Relaxed structures: Fm-3m TaN(100) on R-3m RbLuS2(10-14)

12 cells of TaN(100) on 3 of RbLuS2(10-14), with [011] along [20-2-1]; the film is strained by −4.6% and −4.8% in the plane and +2.7% along its normal. The learned potential PET-MAD placed the film on the substrate, for up to three pairs of terminations. DFT then relaxed up to 6 Å on each side of the interface, with the rest of the substrate held and the rest of the film rigid, and the same atoms of each slab alone.

The strained slab of Fm-3m TaN(100) alone (72 N and 72 Ta atoms), relaxed in r2SCAN+rVV10:
144
Lattice="0 8.863 0 -11.8458 0 0 0 0 26.88" pbc="T T F"
N -7.415 1.534 6.566
N -4.428 1.534 6.567
N -7.394 4.491 6.635
N -4.447 4.492 6.642
N -10.353 4.443 6.658
N -1.489 4.441 6.675
N -10.397 1.502 7.007
N -1.443 1.504 7.012
N -10.327 7.451 7.022
N -1.515 7.452 7.026
Ta -8.843 3.023 7.119
Ta -5.921 3.012 7.076
Ta -2.999 3.022 7.123
N -7.372 7.441 7.068
N -4.472 7.441 7.071
Ta -11.84 5.86 7.19
Ta -8.89 5.896 7.182
Ta -5.922 5.914 7.193
Ta -2.95 5.899 7.186
Ta -11.843 0.005 7.349
Ta -8.783 0.143 7.389
Ta -3.06 0.144 7.393
Ta -5.921 0.19 7.378
Ta -11.839 3.045 7.384
N -0.001 8.86 9.345
Ta -10.2 1.542 9.385
Ta -1.652 1.541 9.385
Ta -7.392 4.352 9.446
Ta -4.46 4.351 9.443
Ta -10.366 7.173 9.391
Ta -7.403 7.186 9.412
Ta -4.446 7.186 9.413
Ta -1.483 7.174 9.393
Ta -7.367 1.502 9.514
Ta -4.484 1.501 9.518
N -0.004 2.865 9.524
Ta -10.31 4.386 9.521
Ta -1.543 4.384 9.517
N -8.865 8.73 9.542
N -2.986 8.729 9.55
N -5.925 8.73 9.582
N -0.004 5.795 10.147
N -8.815 2.968 10.163
N -5.925 2.983 10.182
N -3.036 2.969 10.165
N -8.826 5.794 10.186
N -5.925 5.756 10.195
N -3.024 5.793 10.187
N -10.402 1.377 11.618
N -1.448 1.377 11.62
N -7.408 1.336 11.718
N -4.444 1.336 11.721
N -10.385 7.401 11.667
N -1.466 7.401 11.669
N -10.41 4.31 11.79
N -1.442 4.31 11.794
N -7.415 7.378 11.768
N -4.437 7.377 11.771
N -7.405 4.36 12.182
N -4.446 4.36 12.187
Ta -8.896 2.872 12.303
Ta -5.926 2.856 12.339
Ta -2.954 2.872 12.305
Ta -0.002 2.867 12.296
Ta -0.002 5.85 12.256
Ta -8.907 5.856 12.302
Ta -5.926 5.863 12.338
Ta -2.944 5.857 12.303
Ta -8.902 8.799 12.27
Ta -5.926 8.79 12.305
Ta -2.949 8.8 12.27
Ta -0.002 8.794 12.265
Ta -10.367 1.403 14.587
Ta -7.406 1.403 14.587
Ta -4.445 1.403 14.587
Ta -1.483 1.403 14.587
Ta -10.367 4.357 14.587
Ta -7.406 4.357 14.587
Ta -4.445 4.357 14.587
Ta -1.483 4.357 14.587
Ta -10.367 7.311 14.587
Ta -7.406 7.311 14.587
Ta -4.445 7.311 14.587
Ta -1.483 7.311 14.587
N -8.887 2.88 15.4
N -5.925 2.88 15.4
N -2.964 2.88 15.4
N -0.002 2.88 15.4
N -8.887 5.835 15.4
N -5.925 5.835 15.4
N -2.964 5.835 15.4
N -0.002 5.835 15.4
N -8.887 8.789 15.4
N -5.925 8.789 15.4
N -2.964 8.789 15.4
N -0.002 8.789 15.4
N -10.369 1.4 17.407
N -7.407 1.4 17.407
N -4.446 1.4 17.407
N -1.484 1.4 17.407
N -10.369 4.354 17.407
N -7.407 4.354 17.407
N -4.446 4.354 17.407
N -1.484 4.354 17.407
N -10.369 7.309 17.407
N -7.407 7.309 17.407
N -4.446 7.309 17.407
N -1.484 7.309 17.407
Ta -8.889 2.875 17.545
Ta -5.928 2.875 17.545
Ta -2.966 2.875 17.545
Ta -0.005 2.875 17.545
Ta -8.889 5.83 17.545
Ta -5.928 5.83 17.545
Ta -2.966 5.83 17.545
Ta -0.005 5.83 17.545
Ta -8.889 8.784 17.545
Ta -5.928 8.784 17.545
Ta -2.966 8.784 17.545
Ta -0.005 8.784 17.545
Ta -10.369 1.396 19.586
Ta -7.408 1.396 19.586
Ta -4.446 1.396 19.586
Ta -1.485 1.396 19.586
Ta -10.369 4.351 19.586
Ta -7.408 4.351 19.586
Ta -4.446 4.351 19.586
Ta -1.485 4.351 19.586
Ta -10.369 7.305 19.586
Ta -7.408 7.305 19.586
Ta -4.446 7.305 19.586
Ta -1.485 7.305 19.586
N -8.888 2.876 19.963
N -5.926 2.876 19.963
N -2.965 2.876 19.963
N -0.003 2.876 19.963
N -8.888 5.83 19.963
N -5.926 5.83 19.963
N -2.965 5.83 19.963
N -0.003 5.83 19.963
N -8.888 8.784 19.963
N -5.926 8.784 19.963
N -2.965 8.784 19.963
N -0.003 8.784 19.963
